Relaxed point defects in YNbO4 (C2/c)

Each is one defect in a periodic cell, named by the atoms that it adds and removes. Nearby atoms may have rearranged, and its site needn't be the most stable one. Unless it was free, the lattice is the bulk crystal's, which may come from another functional.

Nb in place of one O atom (Nb11O39Y10, charge +4, atomic moments summing to 0.9 μB), loosely relaxed in r2SCAN:
60
Lattice="7.2411 5.4922 3.7761 7.2411 -5.4922 3.7761 3.2286 5.4922 -7.6013" pbc="T T T"
O 4.065 5.181 -6.524
O 5.659 3.257 -5.086
O 6.065 5.841 -4.86
Nb 4.169 4.349 -4.755
Y 7.732 4.108 -4.682
O 2.737 3.153 -4.503
O 7.428 2.256 -3.29
O 11.133 7.771 -3.197
Nb 6.012 1.082 -3.029
Nb 9.58 6.793 -2.929
Y 9.566 1.419 -2.847
O 8.096 7.976 -2.76
O 7.654 5.241 -2.718
O 4.663 2.337 -2.629
O 11.735 2.344 -2.547
O 9.289 3.175 -1.358
O 9.86 5.836 -1.283
O 6.224 0.378 -1.197
Y 4.646 4.029 -1.145
O 12.839 5.797 -1.076
Y 7.923 -1.363 -1.04
Nb 7.947 4.415 -0.989
O 13.483 3.301 -0.906
Nb 15.193 4.21 -0.935
O 2.538 0.306 -0.81
O 9.646 0.364 -0.81
Y 11.242 3.972 -0.708
O 6.572 3.197 -0.569
O 4.039 2.403 0.63
O 11.152 2.259 0.698
O 15.139 5.173 0.707
O 8.214 5.261 0.744
O 4.585 -0.25 0.847
O 11.582 -0.322 0.808
O 7.738 -2.969 0.892
O 7.929 -0.255 0.927
Y 6.306 1.419 0.879
Y 13.268 1.471 0.926
Y 9.828 6.951 0.919
Nb 2.673 1.026 0.96
Nb 9.733 1.023 1.045
O 11.42 5.178 1.101
O 8.413 2.302 1.309
Nb 7.898 -1.394 2.528
O 6.106 3.029 2.534
O 13.112 3.19 2.514
O 9.625 -2.35 2.641
Y 8.181 4.07 2.777
Nb 11.698 4.38 2.86
O 9.762 0.159 2.971
O 13.324 0.421 3.02
O 6.451 0.219 3.07
O 10.257 3.214 3.156
O 6.513 -2.388 3.257
Nb 9.836 -1.508 4.57
Nb 13.545 1.227 4.761
Y 10.05 1.675 4.751
O 11.606 -0.399 4.901
O 12.121 2.383 5.059
O 13.638 0.244 6.432

Nb in place of one O atom (Nb11O39Y10, charge +6, atomic moments summing to 0.9 μB), loosely relaxed in r2SCAN:
60
Lattice="7.2411 5.4922 3.7761 7.2411 -5.4922 3.7761 3.2286 5.4922 -7.6013" pbc="T T T"
O 4.127 5.061 -6.547
O 5.619 3.198 -5.042
O 6.045 5.736 -4.797
Y 7.714 4.037 -4.69
Nb 4.173 4.365 -4.698
O 2.769 3.188 -4.442
O 11.036 7.786 -3.268
O 7.583 2.371 -3.106
Y 9.651 1.416 -3.024
Nb 9.569 6.708 -2.94
Nb 6.13 1.213 -2.837
O 11.847 2.181 -2.697
O 7.784 5.173 -2.686
O 8.156 7.898 -2.666
O 4.692 2.433 -2.617
Y 4.714 4.14 -1.233
O 9.897 5.853 -1.224
O 6.282 0.326 -1.121
Y 7.964 -1.363 -1.03
O 9.657 0.367 -1.047
O 9.478 3.014 -1.048
Nb 8.006 4.356 -0.955
Nb 15.176 4.453 -0.981
O 2.459 0.199 -0.913
O 13.564 3.304 -0.946
Y 11.424 4.25 -0.778
O 6.136 5.9 -0.827
O 13.193 5.887 -0.821
O 6.595 3.182 -0.604
Nb 9.806 1.518 0.46
O 4.015 2.158 0.496
O 11.36 2.579 0.703
O 15.258 5.204 0.747
O 8.189 5.284 0.699
O 4.474 -0.428 0.775
O 11.35 -0.054 0.828
O 7.782 -2.89 0.878
O 8.04 -0.186 0.947
Nb 2.692 0.688 0.906
Y 6.233 1.404 0.893
Y 13.348 1.505 0.894
Y 9.855 6.989 0.918
O 11.497 5.26 1.13
O 8.349 2.296 1.301
O 5.955 3.157 2.431
O 9.695 -1.984 2.548
Nb 7.879 -1.205 2.524
O 13.173 3.09 2.642
Y 8.099 4.019 2.738
Nb 11.656 4.201 2.764
O 6.297 0.25 2.926
O 6.567 -2.363 3.127
O 10.211 3.059 3.111
O 8.543 -0.425 4.327
Nb 9.966 -1.84 4.615
Nb 13.559 1.369 4.625
O 11.428 -0.44 4.681
Y 9.881 1.589 4.833
O 12.016 2.29 5.057
O 13.589 0.33 6.297

Nb in place of one O atom (Nb11O39Y10, charge -2, atomic moments summing to 0.9 μB), loosely relaxed in r2SCAN:
60
Lattice="7.2411 5.4922 3.7761 7.2411 -5.4922 3.7761 3.2286 5.4922 -7.6013" pbc="T T T"
O 4.059 5.146 -6.526
O 5.709 3.102 -5.039
Y 7.772 3.947 -4.96
O 6.099 5.79 -4.98
Nb 4.235 4.255 -4.818
O 2.757 3.101 -4.606
O 11.301 7.877 -3.174
O 7.575 2.354 -3.146
Nb 6.113 1.222 -2.873
Y 9.613 1.299 -2.937
O 11.581 5.098 -2.909
Nb 9.615 7.045 -2.903
Nb 9.571 4.433 -2.772
O 7.628 5.173 -2.79
O 4.646 2.365 -2.568
O 11.647 2.334 -2.497
O 7.972 7.91 -2.524
O 9.714 5.94 -1.189
O 6.273 0.407 -1.129
Y 7.873 -1.393 -0.993
Y 4.338 4.017 -0.969
Nb 15.071 4.258 -0.969
O 9.585 0.3 -0.905
Y 11.576 4.076 -0.796
Nb 7.604 4.584 -0.819
O 13.174 5.821 -0.804
O 2.573 0.334 -0.736
O 13.58 3.112 -0.711
O 6.415 3.172 -0.462
O 11.177 2.296 0.507
O 11.588 -0.409 0.686
O 4.174 2.302 0.672
O 4.703 -0.36 0.783
O 15.141 5.158 0.765
Nb 9.725 1.099 0.891
Y 13.254 1.388 0.861
Y 9.786 6.927 0.915
O 7.865 -0.293 0.992
Nb 2.658 1.248 0.963
Y 6.278 1.397 0.986
O 8.28 5.225 0.979
O 11.417 5.228 1.091
O 8.337 2.323 1.341
O 13.029 3.224 2.385
O 9.554 -2.438 2.497
O 9.976 0.252 2.687
Nb 8.185 -1.091 2.787
O 13.048 0.364 2.842
O 6.04 3 2.751
Nb 11.633 4.362 2.826
Y 8.168 4.041 2.855
O 6.275 0.31 3.047
O 6.62 -2.423 3.165
O 10.254 3.156 3.154
O 14.945 2.354 4.274
Nb 13.685 1.025 4.676
Y 10.054 1.35 4.71
O 11.575 -0.499 4.893
O 12.074 2.191 5.035
O 13.592 0.161 6.493

Nb in place of one Y atom (Nb11O40Y9, charge +1, atomic moments summing to 0.9 μB), loosely relaxed in r2SCAN:
60
Lattice="7.2411 5.4922 3.7761 7.2411 -5.4922 3.7761 3.2286 5.4922 -7.6013" pbc="T T T"
O 3.856 5.174 -6.495
O 5.68 3.154 -5.081
O 6.099 5.807 -4.969
Y 7.791 4.052 -4.785
Nb 4.226 4.305 -4.778
O 2.78 3.176 -4.4
O 7.654 2.233 -3.263
O 11.066 7.8 -3.185
O 11.55 5.114 -3.022
Nb 9.623 1.397 -2.873
Nb 9.623 6.648 -2.873
Nb 6.105 1.21 -2.85
O 7.697 5.114 -2.726
O 8.18 7.8 -2.561
O 11.592 2.233 -2.483
O 4.643 2.33 -2.544
O 9.352 3.092 -1.45
O 6.323 0.318 -1.162
O 9.807 5.79 -1.135
Y 7.939 -1.424 -0.98
Y 4.389 4.074 -0.961
Y 11.456 4.052 -0.962
Nb 7.926 4.278 -0.993
Nb 15.023 4.304 -0.97
O 9.537 0.436 -0.887
O 2.455 0.319 -0.76
O 6.05 5.802 -0.806
O 13.148 5.808 -0.778
O 6.49 3.11 -0.705
O 13.568 3.154 -0.667
O 4.133 2.33 0.623
O 11.205 2.33 0.6
O 11.639 -0.343 0.733
O 15.393 5.173 0.748
O 4.625 -0.351 0.754
O 8.108 5.117 0.763
Nb 2.671 1.21 0.928
Nb 9.766 1.172 0.915
Y 6.242 1.393 0.921
Y 13.314 1.397 0.902
Y 9.776 6.886 0.933
O 7.909 -0.375 1.09
O 11.394 5.141 1.1
O 8.331 2.328 1.237
O 13.088 3.142 2.463
O 5.998 3.176 2.476
O 9.529 -2.382 2.557
O 9.969 0.31 2.661
Nb 8.093 -1.214 2.847
Y 8.081 4.068 2.833
Nb 11.63 4.268 2.815
O 6.212 0.297 2.989
O 10.172 3.142 3.166
O 6.668 -2.401 3.302
O 14.928 2.328 4.394
Nb 13.492 1.172 4.715
Y 9.945 1.397 4.728
O 11.62 -0.343 4.897
O 12.053 2.33 5.032
O 13.724 0.436 6.517

Nb in place of one Y atom (Nb25O96Y23, charge +2), relaxed in r2SCAN:
144
Lattice="0.4703 -5.4922 11.3873 -7.0843 10.9844 0.0196 -7.0843 -10.9844 0.0196" pbc="T T T"
O -6.48 -3.174 0.649
O -2.726 2.165 0.623
O -10.038 2.344 0.661
O -6.482 7.831 0.659
O -6.009 -5.865 0.818
O -9.596 -0.318 0.814
O -2.302 -0.339 0.787
O -6.031 5.145 0.793
Nb -7.93 -9.583 0.97
Nb -7.93 -4.312 0.976
Y -11.474 -4.098 0.971
Y -4.386 -4.099 0.972
Nb -11.47 1.205 0.966
Nb -4.391 1.203 0.977
Y -7.93 1.411 0.974
Nb -7.931 6.677 0.967
O -9.854 -5.865 1.133
O -6.266 -0.319 1.134
O -9.827 5.145 1.144
O -13.559 -0.339 1.152
O -6.051 -8.821 1.303
O -9.381 -3.174 1.3
O -2.293 -3.153 1.26
O -5.821 2.344 1.279
O -8.184 -7.85 2.383
O -11.714 -2.342 2.537
O -4.629 -2.333 2.524
O -8.177 3.166 2.533
O -7.739 -5.173 2.708
O -11.325 0.319 2.674
O -4.15 0.333 2.656
O -7.714 5.851 2.706
Y -2.547 -1.418 2.836
Nb -13.156 -1.205 2.847
O -8.096 -10.421 2.855
Y -6.106 -6.901 2.876
Nb -9.622 -6.683 2.868
Y -9.62 -1.42 2.873
Nb -6.087 -1.202 2.863
Y -6.088 4.093 2.872
Nb -9.642 4.289 2.874
O -4.447 -5.161 3.034
O -7.991 0.338 3.033
O -4.028 -7.86 3.103
O -11.507 -5.172 3.052
O -3.968 3.117 3.098
O -7.535 -2.342 3.194
O -0.472 -2.272 3.198
O -6.363 -8.643 4.408
O -2.789 -3.155 4.427
O -6.318 2.329 4.413
O -5.96 -11.301 4.541
O -9.872 -3.168 4.452
O -9.416 -5.854 4.611
O -2.336 -5.85 4.581
O -5.842 -0.347 4.577
Nb -7.811 -9.776 4.745
Y -4.232 1.421 4.748
Nb -11.321 -4.309 4.786
Nb -4.229 -4.308 4.766
Y -7.773 -4.083 4.78
Nb -7.783 1.204 4.756
Y -11.339 1.421 4.759
Y -7.783 6.917 4.768
O -6.143 -5.838 4.938
O -9.708 -0.343 4.926
O -2.518 -0.31 4.866
O -6.142 5.153 4.936
O -9.224 -8.604 5.072
O -5.678 -3.163 5.096
O -12.762 -3.147 5.09
O -9.241 2.342 5.075
O -4.481 -7.818 6.31
O -8.017 -2.326 6.345
O -0.93 -2.312 6.318
O -4.485 3.179 6.322
O -7.572 -10.603 6.481
O -11.125 -5.138 6.535
O -4.001 -5.139 6.508
O -7.559 0.353 6.48
Y -5.928 -12.376 6.64
Nb -2.373 -1.164 6.633
Y -9.469 -6.89 6.69
Y -2.384 -6.898 6.658
Nb -5.921 -6.671 6.678
Y -5.914 -1.412 6.655
Nb -9.47 -1.185 6.66
Nb -5.931 4.323 6.673
O -4.257 0.348 6.796
O -11.398 0.36 6.823
O -7.821 5.87 6.843
O -7.828 -5.134 6.858
O -7.373 -7.809 7.003
O -10.923 -2.321 7.016
O -3.807 -2.319 6.994
O -7.376 3.172 6.977
O -9.708 -8.654 8.239
O -13.256 -3.114 8.274
O -6.142 -3.148 8.259
O -9.717 2.344 8.256
O -5.682 -5.83 8.413
O -2.148 -0.353 8.378
O -9.264 -0.332 8.391
O -5.788 5.179 8.438
Nb -4.076 -9.802 8.543
Nb -4.071 1.185 8.547
Y -7.613 -9.569 8.563
Nb -7.604 -4.282 8.58
Nb -0.498 -4.288 8.562
Y -11.162 -4.068 8.585
Y -4.047 -4.074 8.568
Y -7.612 1.418 8.551
O -5.989 -11.351 8.728
O -5.956 -0.354 8.723
O -9.549 -5.833 8.76
O -2.347 -5.814 8.765
O -5.52 -8.657 8.888
O -9.072 -3.157 8.914
O -1.942 -3.155 8.906
O -5.516 2.335 8.875
O -7.856 -7.831 10.145
O -7.832 3.216 10.106
O -11.425 -2.376 10.235
O -4.274 -2.367 10.207
O -3.893 -10.666 10.28
O -7.401 -5.15 10.303
O -3.85 0.333 10.275
Y -2.197 -1.413 10.441
Nb -5.769 -12.174 10.468
Y -5.77 -6.909 10.462
Nb -9.304 -6.691 10.473
Nb -2.233 -6.7 10.479
O -0.208 -4.931 10.452
Y -9.305 -1.395 10.455
Nb -5.746 -1.204 10.453
Y -5.76 4.072 10.472
O -7.654 -10.664 10.633
O -7.675 0.357 10.614
O -11.242 -5.159 10.675
O -4.065 -5.173 10.657
O -10.762 -7.824 10.807
O -3.675 -7.834 10.795
O -7.212 -2.326 10.793
O -7.206 -13.344 10.954

Y in place of one Nb atom (Nb23O96Y25, charge -2), relaxed in r2SCAN:
144
Lattice="0.4703 -5.4922 11.3873 -7.0843 10.9844 0.0196 -7.0843 -10.9844 0.0196" pbc="T T T"
O -2.93 2.326 0.589
O -6.507 7.822 0.63
O -6.249 -2.929 0.736
O -10.034 2.37 0.666
O -5.998 -5.821 0.814
O -2.453 -0.364 0.801
O -9.611 -0.261 0.78
O -6.059 5.139 0.786
Y -7.936 -9.578 0.977
Y -7.931 -4.212 0.976
Y -11.481 -4.038 0.979
Y -4.381 -4.034 0.959
Nb -11.486 1.216 0.97
Nb -4.378 1.199 0.969
Y -7.927 1.424 0.961
Nb -7.931 6.651 0.965
O -9.869 -5.827 1.134
O -13.425 -0.356 1.145
O -9.798 5.145 1.145
O -9.613 -2.927 1.193
O -6.241 -0.269 1.151
O -5.856 -8.652 1.335
O -2.271 -3.164 1.294
O -5.821 2.363 1.27
O -8.155 3.153 2.539
O -8.207 -7.886 2.557
O -11.796 -2.339 2.608
O -4.544 -2.338 2.64
O -11.302 0.339 2.698
O -4.103 0.377 2.685
O -7.698 5.834 2.711
Y -9.678 -1.442 2.821
Nb -6.104 -1.314 2.772
Y -6.124 -6.887 2.878
Nb -9.566 -6.625 2.869
O -7.813 -5.301 2.882
Y -2.513 -1.409 2.864
Nb -13.197 -1.156 2.895
Y -6.041 4.075 2.855
Nb -9.615 4.286 2.869
O -11.549 -5.123 3.043
O -4.439 -5.15 3.035
O -8.042 0.312 2.982
O -7.966 -10.638 3.057
O -7.583 -2.427 3.129
O -3.99 -7.821 3.192
O -0.453 -2.326 3.221
O -3.958 3.191 3.202
O -6.318 2.276 4.393
O -6.321 -8.647 4.453
O -9.888 -3.174 4.461
O -2.759 -3.172 4.468
O -5.919 -0.425 4.498
O -5.866 -11.32 4.618
O -2.308 -5.857 4.578
O -9.549 -5.849 4.694
Nb -7.774 1.134 4.711
Y -4.227 1.41 4.725
Nb -7.768 -9.789 4.79
Nb -11.304 -4.351 4.803
Nb -4.229 -4.302 4.761
Y -7.808 -4.143 4.787
Y -11.304 1.403 4.764
Y -7.755 6.889 4.763
O -9.67 -0.363 4.912
O -2.594 -0.352 4.916
O -6.119 5.108 4.93
O -6.115 -5.858 4.97
O -9.228 -8.671 5.139
O -5.711 -3.198 5.086
O -9.2 2.305 5.07
O -12.762 -3.209 5.158
O -4.453 -7.844 6.318
O -8.029 -2.346 6.334
O -0.924 -2.345 6.327
O -4.481 3.136 6.339
O -7.557 -10.661 6.504
O -3.992 -5.158 6.483
O -7.553 0.324 6.466
Y -2.369 -6.925 6.634
O -11.143 -5.166 6.586
Y -5.946 -1.436 6.622
Nb -2.398 -1.228 6.63
Y -5.902 -12.414 6.653
Y -9.482 -6.925 6.726
Nb -5.913 -6.721 6.678
Nb -9.475 -1.196 6.65
Nb -5.914 4.296 6.676
O -11.321 0.331 6.798
O -4.326 0.329 6.783
O -7.814 5.831 6.816
O -7.861 -5.182 6.868
O -7.377 -7.847 6.995
O -3.86 -2.359 6.958
O -10.904 -2.35 7.016
O -7.37 3.156 6.977
O -9.7 -8.702 8.243
O -13.254 -3.172 8.242
O -6.186 -3.192 8.222
O -9.696 2.293 8.183
O -2.223 -0.375 8.343
O -5.69 -5.851 8.385
O -9.244 -0.376 8.392
O -5.747 5.139 8.418
Nb -4.074 -9.821 8.539
Nb -0.541 -4.304 8.529
Y -4.08 -4.091 8.546
Nb -4.093 1.165 8.527
Y -7.625 1.393 8.537
Y -7.594 -9.631 8.567
Nb -7.616 -4.35 8.604
Y -11.173 -4.082 8.618
O -5.848 -11.329 8.663
O -2.425 -5.832 8.677
O -5.989 -0.373 8.699
O -9.491 -5.916 8.843
O -5.544 2.308 8.844
O -5.506 -8.652 8.856
O -9.073 -3.215 8.934
O -1.989 -3.155 8.852
O -11.431 -2.295 10.142
O -4.322 -2.335 10.101
O -7.857 3.16 10.088
O -7.809 -7.914 10.194
O -3.827 -10.609 10.288
O -7.33 -5.179 10.325
O -0.361 -5.146 10.268
O -3.883 0.338 10.267
Nb -2.193 -6.649 10.427
Y -2.193 -1.4 10.44
Nb -5.772 -1.2 10.441
Nb -5.832 -12.122 10.473
O -7.595 -10.796 10.459
Y -5.71 -6.934 10.497
Y -9.342 -1.412 10.463
Y -5.802 4.081 10.452
Nb -9.294 -6.81 10.561
O -4.083 -5.156 10.616
O -7.678 0.343 10.602
O -10.856 -7.826 10.698
O -3.594 -7.836 10.707
O -11.3 -5.111 10.654
O -7.194 -13.379 10.786
O -7.229 -2.339 10.772
